Relaxed crystal structures

Mg2Cd3Se5 (Cmc21), relaxed in HSE06:
{"group": "Cmc2_1", "cell": {"a": 21.486, "b": 7.433, "c": 6.985}, "sites": [["Cd", "4a", 0, 0.3312, 0], ["Cd", "8b", 0.1993, 0.3314, -0.0001], ["Mg", "8b", 0.4011, 0.3347, -0.001], ["Se", "4a", 0, 0.3283, 0.3818], ["Se", "8b", 0.1972, 0.3292, 0.3807], ["Se", "8b", 0.4003, 0.341, 0.3686]]}

MgHgCd2Se4 (I-42m), relaxed in HSE06:
{"group": "I-42m", "cell": {"a": 6.096, "c": 12.228}, "sites": [["Mg", "2a", 0, 0, 0], ["Hg", "2b", 0, 0, 0.5], ["Cd", "4d", 0, 0.5, 0.25], ["Se", "8i", 0.2432, 0.2432, 0.123]]}

MgCdSeS (P3m1), relaxed in HSE06:
{"group": "P3m1", "cell": {"a": 4.184, "c": 6.809}, "sites": [["Mg", "1a", 0, 0, 0], ["Cd", "1b", "1/3", "2/3", 0.4718], ["Se", "1a", 0, 0, 0.62], ["S", "1b", "1/3", "2/3", 0.0977]]}

MgCdSeS (Pca21), relaxed in HSE06:
{"group": "Pca2_1", "cell": {"a": 7.223, "b": 8.403, "c": 6.768}, "sites": [["Mg", "4a", 0.0928, 0.1111, 0], ["Cd", "4a", 0.0734, 0.6377, -0.0179], ["S", "4a", 0.0912, 0.1103, 0.3647], ["Se", "4a", 0.0739, 0.6372, 0.3744]]}
